Relaxed surfaces of Ni4Pt7 (P-1)

Miller indices refer to the conventional cell with roughly a = 4.7 Å, b = 4.7 Å, c = 7.2 Å, alpha = 96.3°, beta = 90.3°, gamma = 99.0°. A slab's termination, or an adsorbate's site, needn't be the most stable one. Unless it was free, the lattice is the bulk crystal's, which may come from another functional.

A (112) slab (16 Ni and 28 Pt atoms, net moment 26.4 μB), relaxed in r2SCAN:
44
Lattice="7.1145 0 0 -0.5843 9.7303 0 0 0 20.9316" pbc="T T F"
Pt 5.589 0.289 7.094
Pt 6.094 2.927 7.147
Pt 4.064 4.694 7.141
Pt 1.096 1.183 7.152
Ni 3.612 2.049 7.187
Ni 1.535 3.868 7.22
Pt 6.596 5.642 7.194
Pt 2.052 6.46 7.179
Ni 4.582 7.377 7.22
Pt -0.062 8.261 7.195
Ni 2.548 9.148 7.213
Ni 0.119 0.011 9.311
Pt 2.669 0.919 9.313
Ni 5.197 1.798 9.339
Pt 0.6 2.719 9.327
Pt 4.154 8.852 9.326
Pt 3.118 3.586 9.413
Pt 5.656 4.419 9.433
Ni 1.053 5.363 9.39
Ni 6.148 7.089 9.398
Pt 1.533 7.978 9.367
Pt 3.565 6.204 9.451
Pt 4.21 0.637 11.498
Pt 6.748 1.47 11.518
Ni 3.134 7.698 11.534
Pt 5.717 8.582 11.481
Ni 1.114 9.423 11.541
Pt 2.152 2.337 11.604
Ni 4.669 3.258 11.593
Pt 0.083 4.137 11.619
Ni 2.633 5.046 11.621
Pt 5.128 5.935 11.605
Pt 0.634 6.808 11.564
Ni 1.217 1.189 13.712
Ni 6.254 3.008 13.745
Ni 6.733 5.638 13.718
Pt 2.229 6.525 13.736
Ni 4.7 7.41 13.712
Pt 2.686 9.144 13.738
Pt 5.802 0.362 13.79
Pt 3.773 2.13 13.785
Pt 1.655 3.873 13.779
Pt 4.278 4.767 13.838
Pt 0.115 8.326 13.753

A (112) slab with N added as an adsorbate (1 N, 16 Ni and 28 Pt atoms, net moment 23.6 μB), relaxed in r2SCAN with the first 22 atoms held:
45
Lattice="7.1145 0 0 -0.5843 9.7303 0 0 0 20.9316" pbc="T T F"
Pt 5.589 0.289 5.844
Pt 1.096 1.183 5.902
Ni 3.612 2.049 5.937
Pt 6.094 2.927 5.897
Pt 4.064 4.694 5.891
Pt 6.596 5.642 5.944
Pt 2.052 6.46 5.929
Pt -0.062 8.261 5.945
Ni 1.535 3.868 5.97
Ni 4.582 7.377 5.97
Ni 2.548 9.148 5.963
Ni 0.119 0.011 8.061
Pt 2.669 0.919 8.063
Ni 5.197 1.798 8.089
Pt 0.6 2.719 8.077
Ni 1.053 5.363 8.14
Ni 6.148 7.089 8.148
Pt 1.533 7.978 8.117
Pt 4.154 8.852 8.076
Pt 3.118 3.586 8.163
Pt 5.656 4.419 8.183
Pt 3.565 6.204 8.201
Pt 4.217 0.647 10.239
Pt 5.727 8.591 10.224
Pt 6.743 1.505 10.297
Pt 2.16 2.35 10.348
Ni 4.688 3.268 10.336
Pt 0.123 4.164 10.336
Pt 0.629 6.808 10.316
Ni 3.14 7.707 10.273
Ni 1.109 9.434 10.279
Ni 2.662 5.05 10.378
Pt 5.12 5.914 10.366
Ni 4.685 7.474 12.436
Pt 5.809 0.356 12.547
Ni 1.224 1.196 12.468
Pt 3.751 2.082 12.532
Ni 6.319 2.943 12.549
Pt 1.729 3.875 12.516
Ni -0.301 5.657 12.528
Pt 2.241 6.543 12.474
Pt 0.129 8.349 12.49
Pt 2.7 9.145 12.486
Pt 4.24 4.795 12.715
N 5.971 4.411 13.404

A (112) slab with N added as an adsorbate (1 N, 16 Ni and 28 Pt atoms, net moment 24.8 μB), relaxed in r2SCAN with the first 22 atoms held:
45
Lattice="7.1145 0 0 -0.5843 9.7303 0 0 0 20.9316" pbc="T T F"
Pt 5.589 0.289 5.844
Pt 1.096 1.183 5.902
Ni 3.612 2.049 5.937
Pt 6.094 2.927 5.897
Pt 4.064 4.694 5.891
Pt 6.596 5.642 5.944
Pt 2.052 6.46 5.929
Pt -0.062 8.261 5.945
Ni 1.535 3.868 5.97
Ni 4.582 7.377 5.97
Ni 2.548 9.148 5.963
Ni 0.119 0.011 8.061
Pt 2.669 0.919 8.063
Ni 5.197 1.798 8.089
Pt 0.6 2.719 8.077
Ni 1.053 5.363 8.14
Ni 6.148 7.089 8.148
Pt 1.533 7.978 8.117
Pt 4.154 8.852 8.076
Pt 3.118 3.586 8.163
Pt 5.656 4.419 8.183
Pt 3.565 6.204 8.201
Pt 5.717 8.587 10.235
Pt 4.23 0.644 10.255
Pt 6.762 1.469 10.278
Ni 4.682 3.255 10.332
Pt 5.13 5.935 10.348
Pt 0.631 6.832 10.328
Ni 3.136 7.702 10.274
Ni 1.125 9.437 10.297
Pt 2.159 2.335 10.351
Pt 0.101 4.146 10.354
Ni 2.635 5.044 10.363
Ni 4.672 7.352 12.447
Pt 3.767 2.141 12.524
Ni 6.235 3.084 12.475
Pt 1.65 3.88 12.53
Ni 6.722 5.624 12.464
Pt 2.223 6.511 12.487
Pt 2.748 9.123 12.473
Ni 1.264 1.243 12.562
Pt 4.264 4.769 12.582
Pt 0.129 8.238 12.588
Pt 5.781 0.435 12.667
N 0.337 0.129 13.547

A (112) slab with N added as an adsorbate (1 N, 16 Ni and 28 Pt atoms, net moment 23.5 μB), relaxed in r2SCAN with the first 22 atoms held:
45
Lattice="7.1145 0 0 -0.5843 9.7303 0 0 0 20.9316" pbc="T T F"
Pt 5.589 0.289 5.844
Pt 1.096 1.183 5.902
Ni 3.612 2.049 5.937
Pt 6.094 2.927 5.897
Pt 4.064 4.694 5.891
Pt 6.596 5.642 5.944
Pt 2.052 6.46 5.929
Pt -0.062 8.261 5.945
Ni 1.535 3.868 5.97
Ni 4.582 7.377 5.97
Ni 2.548 9.148 5.963
Ni 0.119 0.011 8.061
Pt 2.669 0.919 8.063
Ni 5.197 1.798 8.089
Pt 0.6 2.719 8.077
Ni 1.053 5.363 8.14
Ni 6.148 7.089 8.148
Pt 1.533 7.978 8.117
Pt 4.154 8.852 8.076
Pt 3.118 3.586 8.163
Pt 5.656 4.419 8.183
Pt 3.565 6.204 8.201
Pt 4.214 0.648 10.241
Pt 5.731 8.595 10.225
Pt 6.752 1.506 10.298
Ni 4.693 3.257 10.343
Pt 0.133 4.166 10.309
Pt 0.635 6.808 10.309
Ni 3.143 7.708 10.273
Ni 1.112 9.437 10.275
Pt 2.168 2.37 10.374
Ni 2.66 5.044 10.374
Pt 5.129 5.935 10.363
Pt 5.815 0.339 12.546
Ni 1.238 1.117 12.456
Ni 6.728 5.641 12.491
Pt 2.261 6.545 12.466
Ni 4.707 7.41 12.466
Pt 0.128 8.313 12.498
Pt 2.694 9.139 12.482
Pt 3.769 2.084 12.553
Ni 6.228 2.942 12.591
Pt 1.678 3.811 12.648
Pt 4.219 4.738 12.564
N -0.031 4.203 13.415

A (112) slab with O added as an adsorbate (16 Ni, 1 O and 28 Pt atoms, net moment 25.7 μB), relaxed in r2SCAN with the first 22 atoms held:
45
Lattice="7.1145 0 0 -0.5843 9.7303 0 0 0 20.9316" pbc="T T F"
Pt 5.589 0.289 5.844
Pt 1.096 1.183 5.902
Ni 3.612 2.049 5.937
Pt 6.094 2.927 5.897
Pt 4.064 4.694 5.891
Pt 6.596 5.642 5.944
Pt 2.052 6.46 5.929
Pt -0.062 8.261 5.945
Ni 1.535 3.868 5.97
Ni 4.582 7.377 5.97
Ni 2.548 9.148 5.963
Ni 0.119 0.011 8.061
Pt 2.669 0.919 8.063
Ni 5.197 1.798 8.089
Pt 0.6 2.719 8.077
Ni 1.053 5.363 8.14
Ni 6.148 7.089 8.148
Pt 1.533 7.978 8.117
Pt 4.154 8.852 8.076
Pt 3.118 3.586 8.163
Pt 5.656 4.419 8.183
Pt 3.565 6.204 8.201
Pt 4.209 0.639 10.244
Pt 5.723 8.585 10.221
Pt 6.736 1.493 10.286
Pt 2.15 2.348 10.337
Ni 4.674 3.272 10.347
Pt 0.622 6.8 10.304
Ni 3.133 7.702 10.267
Ni 1.107 9.43 10.272
Pt 0.082 4.151 10.386
Ni 2.656 5.05 10.372
Pt 5.112 5.912 10.383
Ni 4.667 7.461 12.437
Pt 5.781 0.332 12.543
Ni 1.206 1.185 12.452
Pt 3.738 2.089 12.531
Pt 1.712 3.866 12.507
Ni -0.32 5.698 12.499
Pt 2.216 6.542 12.47
Pt 0.116 8.343 12.485
Pt 2.675 9.146 12.487
Ni 6.335 2.886 12.561
Pt 4.183 4.793 12.711
O 5.969 4.422 13.533

A (112) slab with H2O added as an adsorbate (2 H, 16 Ni, 1 O and 28 Pt atoms, net moment 26.1 μB), relaxed in r2SCAN with the first 22 atoms held:
47
Lattice="7.1145 0 0 -0.5843 9.7303 0 0 0 20.9316" pbc="T T F"
Pt 5.589 0.289 5.844
Pt 1.096 1.183 5.902
Ni 3.612 2.049 5.937
Pt 6.094 2.927 5.897
Pt 4.064 4.694 5.891
Pt 6.596 5.642 5.944
Pt 2.052 6.46 5.929
Pt -0.062 8.261 5.945
Ni 1.535 3.868 5.97
Ni 4.582 7.377 5.97
Ni 2.548 9.148 5.963
Ni 0.119 0.011 8.061
Pt 2.669 0.919 8.063
Ni 5.197 1.798 8.089
Pt 0.6 2.719 8.077
Ni 1.053 5.363 8.14
Ni 6.148 7.089 8.148
Pt 1.533 7.978 8.117
Pt 4.154 8.852 8.076
Pt 3.118 3.586 8.163
Pt 5.656 4.419 8.183
Pt 3.565 6.204 8.201
Pt 4.212 0.637 10.246
Pt 5.721 8.581 10.224
Pt 6.749 1.474 10.266
Ni 4.673 3.259 10.33
Pt 0.629 6.805 10.322
Ni 3.133 7.7 10.272
Ni 1.119 9.427 10.275
Pt 2.152 2.341 10.35
Pt 0.075 4.148 10.387
Ni 2.631 5.046 10.355
Pt 5.131 5.931 10.368
Ni 4.688 7.435 12.43
Pt 5.803 0.357 12.541
Ni 1.216 1.196 12.459
Pt 3.773 2.118 12.534
Ni 6.248 2.985 12.488
Pt 1.662 3.861 12.524
Pt 2.247 6.527 12.47
Pt 0.13 8.356 12.489
Pt 2.689 9.148 12.488
Pt 4.25 4.743 12.575
Ni 6.741 5.616 12.568
O 6.688 5.774 14.64
H -0.226 6.708 14.806
H 5.75 5.657 14.851

A (112) slab with NH3 added as an adsorbate (3 H, 1 N, 16 Ni and 28 Pt atoms, net moment 26 μB), relaxed in r2SCAN with the first 22 atoms held:
48
Lattice="7.1145 0 0 -0.5843 9.7303 0 0 0 20.9316" pbc="T T F"
Pt 5.589 0.289 5.844
Pt 1.096 1.183 5.902
Ni 3.612 2.049 5.937
Pt 6.094 2.927 5.897
Pt 4.064 4.694 5.891
Pt 6.596 5.642 5.944
Pt 2.052 6.46 5.929
Pt -0.062 8.261 5.945
Ni 1.535 3.868 5.97
Ni 4.582 7.377 5.97
Ni 2.548 9.148 5.963
Ni 0.119 0.011 8.061
Pt 2.669 0.919 8.063
Ni 5.197 1.798 8.089
Pt 0.6 2.719 8.077
Ni 1.053 5.363 8.14
Ni 6.148 7.089 8.148
Pt 1.533 7.978 8.117
Pt 4.154 8.852 8.076
Pt 3.118 3.586 8.163
Pt 5.656 4.419 8.183
Pt 3.565 6.204 8.201
Pt 4.212 0.637 10.246
Pt 5.72 8.579 10.225
Pt 6.748 1.473 10.263
Pt 2.151 2.342 10.349
Ni 4.673 3.26 10.329
Pt 0.627 6.8 10.323
Ni 3.132 7.7 10.271
Ni 1.117 9.426 10.275
Pt 0.073 4.147 10.391
Ni 2.633 5.047 10.353
Pt 5.135 5.93 10.371
Ni 4.69 7.433 12.432
Pt 5.804 0.359 12.542
Ni 1.214 1.198 12.459
Pt 3.768 2.113 12.536
Ni 6.244 2.978 12.48
Pt 1.662 3.858 12.525
Pt 2.249 6.526 12.467
Pt 0.135 8.363 12.481
Pt 2.692 9.146 12.488
Pt 4.244 4.736 12.571
Ni 6.733 5.621 12.605
N 6.741 5.73 14.619
H -0.213 6.688 14.916
H 0.369 5.15 14.996
H 5.853 5.413 14.997

A (112) slab with NH3 added as an adsorbate (3 H, 1 N, 16 Ni and 28 Pt atoms, net moment 25.7 μB), relaxed in r2SCAN with the first 22 atoms held:
48
Lattice="7.1145 0 0 -0.5843 9.7303 0 0 0 20.9316" pbc="T T F"
Pt 5.589 0.289 5.844
Pt 1.096 1.183 5.902
Ni 3.612 2.049 5.937
Pt 6.094 2.927 5.897
Pt 4.064 4.694 5.891
Pt 6.596 5.642 5.944
Pt 2.052 6.46 5.929
Pt -0.062 8.261 5.945
Ni 1.535 3.868 5.97
Ni 4.582 7.377 5.97
Ni 2.548 9.148 5.963
Ni 0.119 0.011 8.061
Pt 2.669 0.919 8.063
Ni 5.197 1.798 8.089
Pt 0.6 2.719 8.077
Ni 1.053 5.363 8.14
Ni 6.148 7.089 8.148
Pt 1.533 7.978 8.117
Pt 4.154 8.852 8.076
Pt 3.118 3.586 8.163
Pt 5.656 4.419 8.183
Pt 3.565 6.204 8.201
Pt 4.211 0.64 10.244
Pt 5.73 8.581 10.225
Pt 6.758 1.47 10.267
Ni 4.677 3.256 10.33
Pt 5.131 5.932 10.346
Pt 0.643 6.797 10.309
Ni 3.141 7.7 10.279
Ni 1.124 9.428 10.278
Pt 2.164 2.366 10.377
Pt 0.104 4.132 10.377
Ni 2.632 5.029 10.378
Ni 1.213 1.136 12.444
Ni 6.714 5.651 12.442
Ni 4.705 7.399 12.448
Pt 5.801 0.326 12.539
Pt 3.781 2.1 12.542
Ni 6.215 2.964 12.463
Pt 2.239 6.51 12.468
Pt 0.118 8.299 12.504
Pt 2.681 9.131 12.488
Pt 1.58 3.792 12.63
Pt 4.292 4.746 12.57
N 1.672 3.936 14.781
H 1.97 4.873 15.032
H 2.359 3.271 15.118
H 0.774 3.742 15.207
